Relaxed surfaces of Y3Ga3Al2SnO14 (P321)

Miller indices refer to the conventional cell with roughly a = 8.0 Å, c = 5.1 Å. A slab's termination, or an adsorbate's site, needn't be the most stable one. Unless it was free, the lattice is the bulk crystal's, which may come from another functional.

A (11-21) slab (8 Al, 12 Ga, 56 O, 4 Sn and 12 Y atoms), relaxed in r2SCAN with the first 39 atoms held:
92
Lattice="9.4429 0 0 -0.6689 9.4191 0 0 0 27.7045" pbc="T T F"
O 1.448 6.302 11.619
O 3.971 7.594 11.596
O -0.511 8.174 11.575
Y 6.845 7.349 11.742
O 6.613 0.341 11.917
Ga 5.723 3.632 12.079
Ga 3.217 5.966 12.079
O 4.398 2.369 12.315
O 5.775 5.442 12.434
Y 4.144 0.112 12.629
Y -0.182 4.141 12.629
Al 0.561 7.361 12.715
O 9.301 1.262 12.863
O 7.294 3.084 12.907
Al 7.544 1.34 12.995
O 2.051 3.797 13.018
O 8.885 6.206 13.439
O 1.492 8.36 13.793
O 3.429 6.033 13.911
O 6.344 7.568 13.969
Ga 3.217 3.454 14.407
Sn 5.403 5.801 14.42
O 5.019 3.794 14.614
O 7.341 1.076 14.726
O 2.86 1.655 14.706
O 4.15 9.202 14.75
Y 0.773 0.83 14.872
O -0.128 3.242 15.047
Ga 8.425 6.532 15.21
Ga 5.919 8.867 15.21
O 7.1 5.269 15.446
O 8.477 8.342 15.564
Al 3.932 0.842 15.846
Y 6.845 3.012 15.759
Y 2.52 7.041 15.759
O 2.559 4.162 15.993
O 0.553 5.984 16.037
Al 0.803 4.241 16.125
O 4.753 6.697 16.148
O 6.839 9.143 7.697
O 1.164 1.555 7.975
O 8.596 7.255 8.13
Sn -0.637 9.314 8.2
O 6.107 5.469 8.347
Ga 6.767 7.23 8.268
O 1.524 4.626 8.453
O 8.142 3.195 8.557
Y 3.8 4.688 8.717
Ga 0.505 3.126 8.816
O 3.192 6.703 9.002
O 1.155 8.676 8.953
Ga 2.825 0.786 9.187
O 3.307 2.562 9.324
Al 7.224 4.437 9.398
O 4.572 0.144 9.475
Y 0.809 6.447 9.465
Y 6.652 1.119 9.651
O 5.908 7.826 9.792
O 8.779 0.688 9.924
Al 4.136 7.858 9.852
O 6.14 3.289 10.251
O 8.176 5.485 10.472
O 0.754 3.08 10.729
O 3.673 4.666 10.886
O 2.346 0.834 11.218
Ga 0.5 0.553 11.321
Sn 2.707 2.926 11.28
O 2.213 9.093 16.649
O 0.224 1.075 16.894
O 4.794 1.893 16.915
O 6.123 9.046 17.011
Sn 8.102 8.802 17.61
Ga 5.858 6.459 17.664
O 7.669 6.81 17.669
O 7.427 2.71 17.83
O 0.483 3.93 17.83
O 5.491 4.679 17.889
Y 3.569 3.488 18.136
Ga -0.133 2.208 18.319
Ga 2.258 0.148 18.426
O 2.515 6.104 18.535
O 0.349 8.199 18.594
O 1.949 1.922 18.732
Y -0.042 5.875 18.734
Y 5.989 0.818 18.753
Al 6.607 3.826 18.995
O 8.292 0.696 19.134
Al 3.502 7.394 19.09
O 5.197 7.399 19.091
O 3.166 9.075 19.278
O 5.296 2.729 19.543
O 7.883 4.755 19.69

A (10-12) slab (10 Al, 15 Ga, 70 O, 5 Sn and 15 Y atoms), relaxed in r2SCAN with the first 39 atoms held:
115
Lattice="7.9785 0 0 0 14.7133 0 0 0 26.8172" pbc="T T F"
O 4.744 11.773 11.323
Al 3.989 13.34 11.615
Ga 0.989 13.972 11.625
O 4.799 2.129 11.681
O 7.649 2.815 11.695
O 2.765 9.669 11.826
O 5.543 9.134 12.022
Y 2.283 5.447 12.051
O 1.553 0.824 12.423
Y 6.272 4.51 12.394
O 6.754 0.288 12.619
O 3.66 7.142 12.75
O 0.81 7.828 12.764
Ga 4.978 10.699 12.821
Al 0 11.331 12.83
O 0.754 12.898 13.123
O 6.414 6.601 13.213
O 3.989 13.937 13.249
Sn 0 1.734 13.409
Y 3.413 1.734 13.409
Ga 2.012 9.091 13.409
O 3.989 4.244 13.568
O 6.414 11.58 13.604
O 0.754 5.283 13.695
Al 0 6.85 13.987
Ga 4.978 7.482 13.997
O 0.81 10.353 14.053
O 3.66 11.039 14.067
O 6.754 3.18 14.198
O 1.553 2.644 14.394
Y 6.272 13.671 14.423
O 5.543 9.047 14.795
Y 2.283 12.734 14.766
O 2.765 8.512 14.991
O 7.649 0.653 15.122
O 4.799 1.339 15.136
Ga 0.989 4.21 15.193
Al 3.989 4.842 15.202
O 4.744 6.408 15.495
O 1.611 14.291 7.436
O 3.976 7.098 7.847
O 6.336 13.871 7.917
O 1.044 6.087 7.951
O 6.278 9.812 8.083
Y 6.266 2.904 8.16
O 6.253 5.111 8.33
Ga 4.978 8.603 8.366
Al 7.964 9.905 8.374
O 0.617 11.437 8.525
Ga 2.158 7.275 8.625
Sn 0.104 14.484 8.638
O 3.847 12.38 8.684
Y 3.367 14.53 8.651
O 4.327 2.348 8.861
O 0.246 3.548 8.912
Al 7.955 5.29 9.051
O 0.872 8.628 9.102
Ga 4.864 5.941 9.22
O 3.653 9.381 9.336
Y 5.905 12.279 9.323
O 6.953 1.377 9.505
O 1.587 0.89 9.718
O 5.618 7.547 9.89
Y 2.376 11.176 9.852
O 2.938 6.723 10.242
Ga 0.881 2.489 10.301
Al 3.975 3.073 10.414
O 7.652 13.545 10.394
O 4.841 14.302 10.426
O 4.787 4.668 10.592
O 7.975 5.851 10.742
O 2.43 13.156 10.852
Ga 6.031 0.849 11.027
O 2.369 3.452 10.995
Sn 3.972 8.293 11.089
Y 7.503 8.254 11.103
O 0.021 10.469 11.303
O 0.021 7.712 15.515
Sn 3.972 9.888 15.728
Y 7.503 9.927 15.714
O 2.369 0.016 15.822
Ga 6.031 2.619 15.791
O 2.43 5.025 15.966
O 7.975 12.331 16.076
O 4.787 13.513 16.225
Al 3.975 0.395 16.403
O 4.841 3.879 16.391
O 7.652 4.636 16.423
Ga 0.881 0.979 16.516
O 2.938 11.458 16.575
O 5.618 10.634 16.927
Y 2.376 7.005 16.966
O 1.587 2.578 17.1
O 6.953 2.091 17.313
Y 5.905 5.902 17.494
O 3.653 8.8 17.481
Ga 4.864 12.24 17.598
O 0.872 9.553 17.715
Al 7.955 12.891 17.766
O 0.246 14.633 17.905
O 4.327 1.119 17.956
O 3.847 5.801 18.134
Sn 0.104 3.697 18.18
Y 3.367 3.651 18.166
Ga 2.158 10.906 18.193
O 0.617 6.744 18.292
Al 7.964 8.276 18.443
Ga 4.978 9.578 18.451
O 6.253 13.071 18.487
Y 6.266 0.564 18.657
O 6.278 8.369 18.735
O 6.336 4.31 18.9
O 1.044 12.094 18.866
O 3.976 11.083 18.971
O 1.611 3.89 19.381

A (20-21) slab (8 Al, 12 Ga, 56 O, 4 Sn and 12 Y atoms), relaxed in r2SCAN with the first 38 atoms held:
92
Lattice="7.9785 0 0 -3.9892 12.2388 0 0 0 26.8201" pbc="T T F"
Y 2.283 6.401 11.42
Al 3.989 3.571 11.484
O 6.754 1.636 11.634
O -2.436 10.925 11.559
O -1.565 8.015 11.694
Sn 0 0 11.832
Y 3.413 0 11.832
Ga 0.989 3.051 11.844
Ga 4.978 9.187 11.819
O 2.425 4.224 11.969
O 2.765 10.603 12.03
O 1.553 1.314 12.104
Y -1.706 5.838 12.244
Al 0 8.668 12.18
O -0.329 4.052 12.661
O 0.754 7.223 12.852
O 4.799 3.486 13.048
O 0 10.104 13.162
Ga 6.001 2.084 13.257
O 3.989 6.304 13.353
O 4.799 0.683 13.467
O 4.744 9.185 13.663
O 7.649 0.117 13.854
Al 3.989 7.74 14.335
Y 2.283 10.57 14.271
O 1.553 2.855 14.411
O -1.224 5.804 14.485
O -1.565 12.184 14.545
Ga 0.989 1.118 14.671
Sn 0 4.169 14.683
Y 3.413 4.169 14.683
Ga 0.989 7.22 14.695
O 2.425 8.393 14.821
O 6.754 2.533 14.881
Al 3.989 0.598 15.031
O 1.553 5.483 14.956
Y -1.706 10.007 15.095
O -0.329 8.221 15.512
O 4.514 0.804 8.006
O 0.111 9.768 8.083
O 3.606 3.828 8.174
O 5.398 6.634 8.454
Al -0.053 11.425 8.496
Y 2.722 2.067 8.711
O -1.744 11.984 8.72
O 6.413 3.685 8.808
Ga 4.889 4.882 8.82
O 3.146 9.865 8.928
Sn 3.928 7.933 9.069
Y -0.532 8.027 9.081
O 2.413 6.708 9.167
O -2.416 9.19 9.228
Ga -3.147 10.902 9.195
Y 5.974 1.455 9.477
Al -0.18 4.346 9.568
O 7.706 0.046 9.782
O 0.934 3.084 9.893
O 0.786 11.585 10.144
O -0.142 5.88 10.292
Ga 1.988 10.158 10.38
O 3.97 2.046 10.589
O 4.775 4.948 10.716
O 0.86 8.74 10.658
O 3.711 8.109 11.076
O 0.776 11.41 15.728
O 4.863 7.666 15.886
O 3.928 2.046 15.974
Ga -2.022 6.21 16.227
O 4.109 10.734 16.195
O 4.752 4.741 16.363
O 0.832 1.329 16.481
O -0.367 4.21 16.698
Y 5.965 2.638 17.048
Al -3.962 12.17 17.235
O -1.166 9.87 17.266
Ga 0.854 5.428 17.405
O 1.686 7.079 17.378
Sn 0.144 8.377 17.463
O 6.355 0.486 17.571
O -0.826 6.572 17.649
Ga 1.054 11.405 17.627
O 2.181 4.212 17.802
Y 2.566 1.822 17.928
Y 3.76 8.345 17.893
Al 3.882 4.758 18.041
O 1.59 9.677 18.026
O 4.442 3.132 18.501
O 4.182 6.363 18.508
O -0.39 12.095 18.514
O 1.058 0.145 18.655
Ga -1.925 10.846 18.713
O -2.999 9.503 19.196

A (02-21) slab (8 Al, 12 Ga, 56 O, 4 Sn and 12 Y atoms), relaxed in r2SCAN with the first 36 atoms held:
92
Lattice="7.9785 0 0 3.9892 12.2388 0 0 0 26.5762" pbc="T T F"
O 7.224 8.937 11.439
O 8.308 6.096 11.473
Al 3.989 7.368 11.495
Y 5.696 10.57 11.686
O 7.978 11.773 11.718
Ga 6.99 1.118 12.086
O 3.179 2.397 12.054
Y 4.566 4.169 12.098
Sn 7.978 4.169 12.098
O 3.179 5.941 12.141
Ga 6.99 7.22 12.11
O 3.989 8.803 12.477
Y 9.685 10.007 12.51
Al 3.989 0.97 12.7
O 8.308 2.242 12.722
O 11.213 11.64 12.756
O 5.554 1.66 13.133
O 6.425 4.899 13.223
O 9.203 7.93 13.353
Ga 9.956 6.253 13.523
O 9.203 4.577 13.694
O 6.425 7.608 13.824
O 5.554 10.847 13.914
O 3.235 0.867 14.291
O 8.308 10.265 14.325
Al 3.989 11.537 14.347
Y 1.706 2.5 14.537
O 3.989 3.703 14.57
Ga 6.99 5.286 14.937
O 3.179 6.566 14.906
Y 4.566 8.338 14.949
Sn 7.978 8.338 14.949
O 11.158 10.11 14.993
Ga 6.99 11.389 14.961
O 7.978 0.734 15.329
Y 5.696 1.937 15.361
O 5.274 11.605 7.597
O 5.494 8.22 7.898
O 5.806 2.742 8.082
Ga 5.745 9.961 8.143
O 10.51 11.027 8.415
O 7.749 4.963 8.598
O 8.567 1.988 8.933
Al 4.375 3.177 8.853
Y 6.114 6.44 8.864
Ga 7.262 3.266 9.05
O 7.35 10.331 9.014
Sn 0.127 0.02 9.069
O 8.12 7.468 9.125
Ga 10.985 9.414 9.342
O 3.517 1.775 9.37
O 3.949 4.756 9.356
Y 8.685 12.035 9.492
Y 9.599 5.815 9.618
O 4.608 10.156 9.837
O 3.12 7.638 9.909
Al 8.032 8.986 9.874
O 6.542 0.623 10.381
O 9.513 9.776 10.416
Ga 1.992 2.069 10.463
O 1.399 3.836 10.661
O 1.374 0.316 10.765
O 6.44 3.548 10.853
O 5.55 6.671 11.067
O 7.149 3.583 15.61
Al 4.008 5.094 15.626
O 8.192 6.529 15.833
O 5.55 5.868 15.982
O 6.284 8.853 16.242
O 9.432 12.082 16.426
Ga 10.301 10.474 16.588
O 1.391 2.801 16.734
O 9.135 9.016 16.698
O 6.539 11.721 16.718
O 4.366 2.16 17.06
Al 7.747 3.449 17.281
O 3.201 4.85 17.254
Y 10.048 6.852 17.319
O 3.995 7.971 17.274
Y 0.627 0.6 17.537
Al 5.078 9.33 17.643
O 3.925 10.685 17.621
Ga 2.924 3.043 17.706
Sn 4.037 0.291 17.839
Y 6.633 6.693 17.808
O 7.082 1.977 17.878
O 7.731 4.953 18.093
Ga 8.048 9.279 18.495
O 2.571 1.445 18.745
O 8.564 7.54 18.726
O 6.255 8.906 18.841
O 8.604 10.949 18.888
